Relaxed structures from a DFT study of the (50-52) twin boundary in WC-type MoP

They can include metastable forms and reference structures, such as a clean host or a free molecule. Learned potentials proposed many of the starting structures, and made any amorphous part.

One form of the boundary (50 Mo and 50 P atoms), relaxed in r2SCAN:
100
Lattice="3.2352 0 0 0 16.8647 0 0 0 26.7633" pbc="T T T"
P 1.618 13.608 0.172
Mo 1.618 1.784 0.392
P 0 3.581 0.723
Mo 0 8.757 0.955
P 1.618 10.627 1.222
Mo 1.618 15.694 1.441
P 0 0.596 1.839
Mo 0 5.718 1.955
P 1.618 7.521 2.29
Mo 1.618 12.729 2.471
P 0 14.556 2.887
Mo 0 2.719 3.028
P 1.618 4.508 3.381
Mo 1.618 9.694 3.471
P 0 11.549 3.822
Mo 0 16.623 4.176
P 1.618 1.536 4.478
Mo 1.618 6.66 4.568
P 0 8.49 4.806
Mo 0 13.645 5.141
Mo 1.618 3.634 5.689
P 1.618 15.359 5.83
P 0 5.38 5.903
Mo 0 10.556 6.044
P 1.618 12.362 6.51
Mo 1.618 0.714 6.759
Mo 0 7.596 7.056
P 1.618 9.459 7.426
P 0 2.34 7.45
Mo 0 15.278 7.928
Mo 0 4.546 8.196
P 1.618 6.297 8.323
P 1.618 13.442 8.346
P 1.618 16.749 9.142
Mo 0 9.883 9.152
Mo 1.618 2.336 9.599
P 0 7.717 9.81
Mo 0 13 10.108
P 1.618 11.169 10.429
P 0 3.947 10.683
Mo 1.618 6.087 10.658
Mo 0 16.077 10.931
P 1.618 14.289 11.454
Mo 1.618 9.014 11.647
Mo 0 2.098 12.165
P 0 7.209 12.154
P 1.618 0.313 12.446
Mo 1.618 12.075 12.708
P 0 10.25 13.057
Mo 0 5.064 13.196
P 1.618 3.256 13.553
Mo 1.618 15.081 13.774
P 0 13.283 14.104
Mo 0 8.108 14.336
P 1.618 6.238 14.604
Mo 1.618 1.171 14.823
P 0 16.268 15.22
Mo 0 11.146 15.337
P 1.618 9.343 15.672
Mo 1.618 4.136 15.852
P 0 2.309 16.269
Mo 0 14.146 16.409
P 1.618 12.356 16.763
Mo 1.618 7.171 16.852
P 0 5.315 17.204
Mo 0 0.241 17.557
Mo 1.618 10.204 17.95
P 1.618 15.329 17.86
P 0 8.374 18.187
Mo 0 3.22 18.522
Mo 1.618 13.231 19.07
P 1.618 1.506 19.211
P 0 11.484 19.285
Mo 0 6.308 19.426
P 1.618 4.503 19.892
Mo 1.618 16.151 20.141
Mo 0 9.268 20.437
P 1.618 7.406 20.807
P 0 14.525 20.832
Mo 0 1.587 21.31
Mo 0 12.319 21.578
P 1.618 3.422 21.728
P 1.618 10.568 21.704
P 1.618 0.116 22.523
Mo 0 6.982 22.534
Mo 1.618 14.528 22.98
P 0 9.148 23.191
Mo 0 3.865 23.49
P 1.618 5.696 23.81
Mo 1.618 10.778 24.04
P 0 12.917 24.065
Mo 0 0.788 24.312
P 1.618 2.575 24.835
Mo 1.618 7.851 25.029
P 0 9.656 25.536
Mo 0 14.767 25.546
P 1.618 16.552 25.828
Mo 1.618 4.79 26.089
P 0 6.615 26.439
Mo 0 11.801 26.578

One form of the boundary (52 Mo and 52 P atoms), relaxed in r2SCAN:
104
Lattice="3.2352 0 0 0 16.8647 0 0 0 27.7961" pbc="T T T"
P 0 13.405 0.308
Mo 0 1.67 0.381
P 1.618 3.49 0.684
Mo 1.618 8.574 0.934
P 0 10.353 1.295
Mo 0 15.513 1.577
P 1.618 0.488 1.81
Mo 1.618 5.61 1.893
P 0 7.394 2.301
Mo 0 12.476 2.54
Mo 1.618 2.607 2.968
P 1.618 14.219 3.061
P 0 4.412 3.274
Mo 0 9.478 3.56
P 1.618 11.252 3.939
Mo 1.618 16.542 4.075
P 0 1.386 4.593
Mo 0 6.557 4.58
Mo 0 14.398 4.898
P 1.618 8.34 5.01
Mo 0 3.57 5.51
P 1.618 5.357 5.872
P 0 12.36 6.092
Mo 1.618 10.472 6.242
P 1.618 15.642 6.446
Mo 1.618 1.272 6.593
Mo 1.618 7.436 7.377
P 0 9.274 7.691
Mo 1.618 4.216 7.878
Mo 0 14.232 7.876
P 0 2.404 7.956
P 1.618 12.38 8.124
P 0 5.887 8.754
Mo 0 0.294 9.076
Mo 1.618 10.034 9.404
P 1.618 15.342 9.37
P 1.618 7.707 9.985
Mo 0 3.233 10.234
P 1.618 1.401 10.522
Mo 1.618 13.132 10.5
P 0 11.3 10.804
Mo 0 6.282 11.192
P 1.618 4.401 11.559
Mo 1.618 16.129 11.705
Mo 0 9.221 12.033
P 0 14.317 11.956
P 1.618 7.442 12.6
Mo 1.618 2.272 12.824
P 0 0.47 13.146
Mo 0 12.202 13.138
P 1.618 10.369 13.48
Mo 1.618 5.282 13.844
P 0 3.46 14.206
Mo 0 15.195 14.28
P 1.618 13.374 14.582
Mo 1.618 8.29 14.832
P 0 6.512 15.193
Mo 0 1.352 15.475
P 1.618 16.376 15.708
Mo 1.618 11.254 15.791
P 0 9.471 16.199
Mo 0 4.389 16.438
Mo 1.618 14.258 16.866
P 1.618 2.646 16.959
P 0 12.453 17.172
Mo 0 7.387 17.458
P 1.618 5.613 17.837
Mo 1.618 0.323 17.973
Mo 0 10.308 18.478
P 0 15.479 18.491
Mo 0 2.467 18.796
P 1.618 8.525 18.908
Mo 0 13.295 19.408
P 1.618 11.508 19.77
P 0 4.504 19.99
Mo 1.618 6.393 20.14
P 1.618 1.223 20.344
Mo 1.618 15.592 20.491
Mo 1.618 9.429 21.275
P 0 7.591 21.589
Mo 0 2.633 21.774
Mo 1.618 12.649 21.776
P 0 14.461 21.854
P 1.618 4.485 22.022
P 0 10.978 22.653
Mo 0 16.571 22.974
P 1.618 1.523 23.268
Mo 1.618 6.831 23.302
P 1.618 9.157 23.883
Mo 0 13.632 24.132
Mo 1.618 3.733 24.398
P 1.618 15.464 24.421
P 0 5.565 24.702
Mo 0 10.582 25.09
P 1.618 12.464 25.457
Mo 1.618 0.736 25.603
P 0 2.548 25.854
Mo 0 7.644 25.931
P 1.618 9.423 26.498
Mo 1.618 14.593 26.723
Mo 0 4.662 27.036
P 0 16.395 27.044
P 1.618 6.496 27.378
Mo 1.618 11.582 27.742

One form of the boundary (50 Mo and 50 P atoms), relaxed in r2SCAN:
100
Lattice="3.2352 0 0 0 16.8647 0 0 0 27.4153" pbc="T T T"
P 1.618 14.981 0.322
Mo 1.618 3.221 0.699
P 0 5.015 1.103
Mo 0 10.151 1.109
P 1.618 11.954 1.386
Mo 1.618 0.238 1.648
P 0 2.061 2.113
Mo 0 7.154 2.287
P 1.618 8.949 2.567
Mo 1.618 14.081 2.574
P 0 15.903 2.951
Mo 0 4.144 3.397
P 1.618 5.929 3.722
Mo 1.618 11.064 3.701
P 0 12.883 3.929
Mo 0 1.154 4.327
Mo 1.618 8.079 4.896
P 1.618 2.872 5.07
Mo 0 14.96 5.149
P 0 9.921 5.247
P 1.618 16.72 5.616
Mo 1.618 5.097 5.986
Mo 0 12.14 6.204
P 0 6.899 6.446
P 1.618 14.073 6.748
Mo 0 2.549 7.269
P 1.618 0.672 7.625
P 0 10.55 8.341
Mo 0 5.526 8.428
Mo 1.618 12.356 8.376
P 1.618 3.744 8.663
Mo 1.618 15.427 9.087
P 0 13.709 9.561
Mo 0 8.567 9.726
P 1.618 6.801 9.81
Mo 1.618 1.651 9.958
P 0 16.686 10.385
Mo 0 11.553 10.756
Mo 1.618 4.651 11.019
P 1.618 9.759 11.053
P 0 2.834 11.37
Mo 0 14.584 11.759
P 1.618 12.772 12.144
Mo 1.618 7.638 12.199
P 0 5.822 12.465
Mo 0 0.712 12.659
P 1.618 15.775 13.107
Mo 1.618 10.639 13.368
Mo 0 3.709 13.685
P 0 8.841 13.659
P 1.618 1.883 14.029
Mo 1.618 13.643 14.407
Mo 0 6.714 14.816
P 0 11.85 14.811
P 1.618 4.911 15.094
Mo 1.618 16.627 15.356
P 0 14.803 15.82
Mo 0 9.711 15.995
Mo 1.618 2.784 16.282
P 1.618 7.915 16.275
P 0 0.962 16.659
Mo 0 12.721 17.105
Mo 1.618 5.801 17.408
P 1.618 10.936 17.429
P 0 3.982 17.637
Mo 0 15.711 18.035
Mo 1.618 8.786 18.604
P 1.618 13.993 18.777
Mo 0 1.905 18.856
P 0 6.944 18.955
P 1.618 0.145 19.324
Mo 1.618 11.767 19.694
Mo 0 4.725 19.911
P 0 9.965 20.153
P 1.618 2.791 20.455
Mo 0 14.316 20.977
P 1.618 16.193 21.333
P 0 6.315 22.048
Mo 1.618 4.508 22.084
Mo 0 11.339 22.136
P 1.618 13.121 22.37
Mo 1.618 1.438 22.795
P 0 3.155 23.269
Mo 0 8.298 23.433
P 1.618 10.063 23.518
Mo 1.618 15.214 23.666
P 0 0.179 24.093
Mo 0 5.312 24.464
Mo 1.618 12.214 24.727
P 1.618 7.106 24.761
P 0 14.03 25.078
Mo 0 2.28 25.467
P 1.618 4.092 25.851
Mo 1.618 9.227 25.907
P 0 11.043 26.173
Mo 0 16.152 26.367
P 1.618 1.09 26.815
Mo 1.618 6.225 27.076
P 0 8.024 27.367
Mo 0 13.156 27.393

One form of the boundary (102 Mo and 102 P atoms), relaxed in r2SCAN:
204
Lattice="6.4705 0 0 3.2352 16.8647 0 0 0 27.5046" pbc="T T T"
P 3.238 7.937 0.176
P 6.467 7.942 0.197
Mo 3.236 13.072 0.223
Mo 6.473 13.073 0.225
P 4.854 14.89 0.578
P 8.091 14.891 0.579
Mo 1.615 3.115 0.937
Mo 4.86 3.115 0.932
P 3.239 4.908 1.319
P 6.47 4.911 1.342
Mo 3.237 10.069 1.337
Mo 6.469 10.073 1.341
P 4.853 11.889 1.653
P 8.089 11.885 1.652
Mo 1.618 0.139 1.891
Mo 4.857 0.139 1.891
P 3.237 1.941 2.338
P 6.473 1.957 2.352
Mo 3.238 7.065 2.494
Mo 6.462 7.064 2.515
P 4.846 8.901 2.774
P 8.093 8.89 2.772
Mo 4.853 14.002 2.851
Mo 8.092 14.004 2.852
P 3.239 15.814 3.224
P 6.471 15.808 3.222
Mo 3.234 4.021 3.602
Mo 6.472 4.042 3.636
P 1.645 5.797 3.9
P 4.823 5.796 3.904
Mo 8.097 10.994 3.944
Mo 4.842 11.018 3.967
P 3.229 12.827 4.246
P 6.486 12.818 4.243
Mo 3.235 1.051 4.576
Mo 6.47 1.062 4.579
Mo 1.652 7.97 5.048
Mo 4.819 7.971 5.033
P 1.636 2.759 5.278
P 4.834 2.76 5.281
P 6.447 9.783 5.4
Mo 3.198 14.911 5.443
Mo 6.504 14.908 5.448
P 3.251 9.799 5.538
P 4.847 16.647 5.903
P 8.092 16.672 5.912
Mo 1.793 4.938 6.184
Mo 4.673 4.935 6.185
P 6.467 6.433 6.259
Mo 3.226 12.05 6.493
Mo 6.503 12.013 6.504
P 3.233 6.892 6.655
P 4.849 14.019 6.984
P 8.09 13.976 7.142
Mo 7.985 9.759 7.411
Mo 6.465 2.57 7.547
Mo 4.977 9.768 7.467
Mo 3.236 2.569 7.559
P 6.471 7.984 7.749
P 1.61 0.697 7.888
P 4.851 0.699 7.89
Mo 3.242 5.608 8.693
Mo 6.469 5.645 8.703
Mo 4.827 12.467 8.7
P 3.157 10.792 8.763
P 1.615 3.825 8.919
P 4.856 3.822 8.926
P 6.605 10.948 8.854
Mo 4.842 15.486 9.385
Mo 8.071 15.489 9.371
P 3.145 13.773 9.786
P 6.524 13.766 9.793
Mo 3.244 8.701 9.92
Mo 6.487 8.67 9.978
P 1.664 6.865 10.142
P 4.823 6.871 10.139
Mo 1.609 1.74 10.225
Mo 4.852 1.728 10.226
P 3.235 16.772 10.658
P 6.451 16.775 10.663
Mo 6.489 11.649 11.129
Mo 3.219 11.661 11.082
Mo 1.617 4.729 11.298
Mo 4.855 4.727 11.297
P 4.834 9.853 11.35
P 8.121 9.862 11.381
P 3.233 2.91 11.648
P 6.468 2.907 11.649
Mo 3.233 14.687 12.004
Mo 6.463 14.686 12.013
P 4.845 12.903 12.421
P 8.094 12.881 12.439
Mo 1.623 7.716 12.498
Mo 4.852 7.718 12.492
P 3.237 5.891 12.761
P 6.471 5.899 12.754
Mo 3.229 0.803 12.95
Mo 6.47 0.801 12.949
P 4.849 15.873 13.384
P 8.085 15.872 13.382
Mo 4.841 10.745 13.63
Mo 8.099 10.736 13.662
P 3.239 8.923 13.949
P 6.468 8.928 13.928
Mo 3.233 3.792 13.977
Mo 6.47 3.793 13.976
P 1.615 1.973 14.331
P 4.851 1.974 14.331
Mo 4.846 13.75 14.685
Mo 8.091 13.75 14.69
Mo 3.237 6.792 15.093
Mo 6.469 6.796 15.09
P 3.236 11.953 15.095
P 6.467 11.957 15.071
P 1.617 4.98 15.405
P 4.852 4.975 15.406
Mo 4.849 16.725 15.644
Mo 8.088 16.726 15.643
P 3.233 14.907 16.105
P 6.468 14.923 16.09
Mo 6.468 9.799 16.246
Mo 3.244 9.801 16.267
P 1.613 7.974 16.525
P 4.859 7.963 16.526
Mo 1.614 2.86 16.605
Mo 4.852 2.862 16.603
P 3.235 1.057 16.974
P 6.467 1.051 16.976
Mo 3.234 12.823 17.388
Mo 6.472 12.844 17.354
Mo 4.864 5.847 17.719
Mo 1.609 5.87 17.696
P 4.883 11.069 17.656
P 8.061 11.068 17.652
P 3.22 4.047 17.995
P 6.477 4.038 17.999
Mo 3.236 15.803 18.331
Mo 6.47 15.814 18.329
Mo 4.887 8.894 18.785
Mo 8.053 8.895 18.8
P 4.872 14.104 19.034
P 8.07 14.106 19.03
Mo 3.201 1.956 19.2
Mo 6.508 1.954 19.195
P 3.258 7.082 19.152
P 6.455 7.066 19.29
P 1.613 0.193 19.665
P 4.858 0.218 19.656
Mo 5.032 11.93 19.938
Mo 7.913 11.927 19.936
P 3.239 10.432 20.011
Mo 6.48 4.815 20.245
Mo 3.203 4.851 20.256
P 6.473 9.972 20.408
P 4.857 2.846 20.737
P 1.616 2.889 20.894
Mo 1.72 7.106 21.163
Mo 4.729 7.097 21.219
Mo 3.241 14.295 21.299
Mo 6.47 14.295 21.311
P 3.235 8.88 21.501
P 4.855 16.165 21.642
P 8.096 16.167 21.64
Mo 6.464 11.257 22.445
Mo 4.879 4.398 22.453
P 6.548 6.073 22.515
Mo 3.237 11.22 22.456
P 3.101 5.917 22.606
P 4.85 13.043 22.679
P 8.091 13.04 22.671
Mo 1.635 1.376 23.124
Mo 4.864 1.379 23.137
P 3.182 3.098 23.545
P 6.561 3.092 23.539
Mo 3.218 8.194 23.73
Mo 6.462 8.163 23.672
P 4.883 9.994 23.892
P 8.042 10 23.894
Mo 4.854 15.136 23.978
Mo 8.097 15.125 23.977
P 3.255 0.09 24.415
P 6.471 0.092 24.41
Mo 6.486 5.204 24.834
Mo 3.216 5.215 24.882
Mo 4.851 12.138 25.049
Mo 8.089 12.136 25.05
P 1.585 7.003 25.133
P 4.871 7.012 25.103
P 3.238 13.958 25.402
P 6.473 13.955 25.4
Mo 3.243 2.179 25.765
Mo 6.472 2.178 25.756
P 1.612 3.984 26.192
P 4.861 3.962 26.173
Mo 4.854 9.147 26.244
Mo 8.082 9.149 26.25
P 3.235 10.966 26.506
P 6.469 10.973 26.513
Mo 3.236 16.064 26.701
Mo 6.476 16.062 26.702
P 1.621 0.993 27.135
P 4.856 0.992 27.136
Mo 1.607 6.129 27.414
Mo 4.865 6.119 27.382

The cleaved cell (50 Mo and 50 P atoms, net moment 0.3 μB), relaxed in r2SCAN:
100
Lattice="3.2352 0 0 0 16.8647 0 0 0 39.7633" pbc="T T F"
P 1.618 13.542 6.341
Mo 0.001 15.327 6.409
P 1.618 16.859 7.346
Mo 0.001 9.777 7.38
P 0.001 7.44 7.499
Mo 1.618 2.259 8.215
Mo 0.001 13.021 8.181
P 1.618 11.128 8.399
Mo 1.618 5.983 8.674
P 0.001 3.969 8.794
Mo 0.001 16.071 9.161
P 1.618 14.246 9.551
Mo 1.618 9.042 9.666
P 0.001 7.187 10.074
Mo 0.001 2.13 10.41
P 1.618 0.332 10.644
Mo 1.618 12.077 10.746
P 0.001 10.247 11.095
Mo 0.001 5.096 11.294
P 1.618 3.344 11.754
Mo 1.618 15.073 11.876
P 0.001 13.265 12.182
Mo 0.001 8.099 12.348
P 1.618 6.264 12.683
Mo 1.618 1.178 12.981
P 0.001 16.26 13.34
Mo 0.001 11.134 13.402
P 1.618 9.323 13.712
Mo 1.618 4.16 14.007
P 0.001 2.329 14.416
Mo 0.001 14.133 14.505
P 1.618 12.344 14.838
Mo 1.618 7.186 14.936
P 0.001 5.351 15.326
Mo 0.001 0.243 15.669
Mo 1.618 10.208 16.011
P 1.618 15.322 15.956
P 0.001 8.386 16.27
Mo 0.001 3.238 16.646
Mo 1.618 13.228 17.153
P 1.618 1.513 17.324
P 0.001 11.481 17.363
Mo 0.001 6.331 17.533
P 1.618 4.53 18.004
Mo 1.618 16.146 18.239
Mo 0.001 9.281 18.527
P 1.618 7.432 18.907
P 0.001 14.522 18.924
Mo 0.001 1.586 19.411
Mo 0.001 12.319 19.669
P 1.618 3.426 19.824
P 1.618 10.57 19.805
P 1.618 0.109 20.618
Mo 0.001 6.995 20.631
Mo 1.618 14.524 21.08
P 0.001 9.154 21.303
Mo 0.001 3.873 21.581
P 1.618 5.708 21.9
Mo 1.618 10.782 22.146
P 0.001 12.909 22.162
Mo 0.001 0.791 22.399
P 1.618 2.582 22.914
Mo 1.618 7.862 23.13
Mo 0.001 14.755 23.642
P 0.001 9.657 23.654
P 1.618 16.548 23.904
Mo 1.618 4.804 24.174
P 0.001 6.631 24.543
Mo 0.001 11.789 24.707
P 1.618 13.589 25.04
Mo 1.618 1.792 25.222
P 0.001 3.602 25.559
Mo 0.001 8.762 25.844
P 1.618 10.61 26.135
Mo 1.618 15.684 26.273
P 0.001 0.601 26.645
Mo 0.001 5.74 26.817
P 1.618 7.55 27.197
Mo 1.618 12.707 27.357
P 0.001 14.524 27.714
Mo 0.001 2.732 27.843
P 1.618 4.543 28.219
Mo 1.618 9.694 28.412
P 0.001 11.509 28.757
Mo 0.001 16.603 28.954
P 1.618 1.557 29.264
Mo 1.618 6.685 29.456
P 0.001 8.496 29.82
Mo 0.001 13.58 29.989
Mo 1.618 3.68 30.477
P 1.618 15.397 30.51
P 0.001 5.468 30.804
Mo 0.001 10.602 31
Mo 1.618 0.718 31.419
P 1.618 12.443 31.481
P 0.001 2.381 32.014
Mo 0.001 7.592 32.042
P 1.618 9.416 32.48
Mo 0.001 4.605 32.944
P 1.618 6.222 33.422

The cleaved cell (50 Mo and 50 P atoms, net moment 1 μB), relaxed in r2SCAN:
100
Lattice="3.2352 0 0 0 16.8647 0 0 0 39.7633" pbc="T T F"
P 1.618 16.771 6.718
P 0.001 7.755 7.211
Mo 1.618 2.039 7.745
P 1.618 11.058 7.734
Mo 0.001 12.844 7.687
P 0.001 3.936 8.096
Mo 1.618 5.952 8.097
Mo 0.001 16.104 8.491
P 1.618 14.236 8.819
Mo 1.618 8.898 8.989
P 0.001 7.114 9.464
Mo 0.001 2.121 9.77
P 1.618 0.304 9.987
Mo 1.618 12.025 10.039
P 0.001 10.214 10.41
Mo 0.001 5.07 10.66
P 1.618 3.328 11.128
Mo 1.618 15.012 11.222
P 0.001 13.235 11.52
Mo 0.001 8.079 11.663
P 1.618 6.23 12.049
Mo 1.618 1.146 12.31
Mo 0.001 11.099 12.733
P 0.001 16.213 12.671
P 1.618 9.29 13.046
Mo 1.618 4.123 13.376
P 0.001 2.288 13.765
Mo 0.001 14.096 13.84
P 1.618 12.301 14.168
Mo 1.618 7.154 14.287
P 0.001 5.321 14.685
Mo 0.001 0.2 15.011
Mo 1.618 10.172 15.349
P 1.618 15.285 15.301
P 0.001 8.355 15.617
Mo 0.001 3.202 15.994
Mo 1.618 13.187 16.491
P 1.618 1.471 16.672
P 0.001 11.441 16.701
Mo 0.001 6.3 16.884
P 1.618 4.496 17.354
Mo 1.618 16.109 17.581
Mo 0.001 9.245 17.872
P 1.618 7.4 18.257
P 0.001 14.482 18.259
Mo 0.001 1.547 18.753
Mo 0.001 12.281 19.007
P 1.618 3.384 19.169
P 1.618 10.534 19.152
P 1.618 0.063 19.962
Mo 0.001 6.951 19.976
Mo 1.618 14.479 20.421
P 0.001 9.107 20.653
Mo 0.001 3.824 20.926
P 1.618 5.658 21.246
Mo 1.618 10.734 21.496
P 0.001 12.869 21.501
Mo 0.001 0.739 21.74
P 1.618 2.529 22.26
Mo 1.618 7.808 22.479
P 0.001 9.605 22.997
Mo 0.001 14.71 22.995
P 1.618 16.499 23.25
Mo 1.618 4.747 23.521
P 0.001 6.568 23.888
Mo 0.001 11.739 24.045
P 1.618 13.541 24.388
Mo 1.618 1.739 24.572
P 0.001 3.547 24.908
Mo 0.001 8.696 25.179
P 1.618 10.556 25.463
Mo 1.618 15.646 25.628
P 0.001 0.569 26.001
Mo 0.001 5.672 26.169
P 1.618 7.47 26.53
Mo 1.618 12.662 26.713
P 0.001 14.491 27.037
Mo 0.001 2.684 27.206
P 1.618 4.486 27.594
Mo 1.618 9.609 27.721
P 0.001 11.398 28.044
Mo 0.001 16.562 28.348
P 1.618 1.552 28.641
Mo 1.618 6.628 28.81
P 0.001 8.393 29.159
Mo 0.001 13.504 29.308
P 1.618 15.265 29.731
Mo 1.618 3.663 29.892
P 0.001 5.464 30.212
Mo 0.001 10.508 30.273
P 1.618 12.245 30.707
Mo 1.618 0.711 30.819
Mo 0.001 7.607 31.425
P 0.001 2.471 31.456
Mo 0.001 15.498 31.504
P 1.618 9.484 31.9
Mo 0.001 4.663 32.375
Mo 0.001 12.737 32.361
P 1.618 6.292 32.815
P 1.618 14.405 33.045
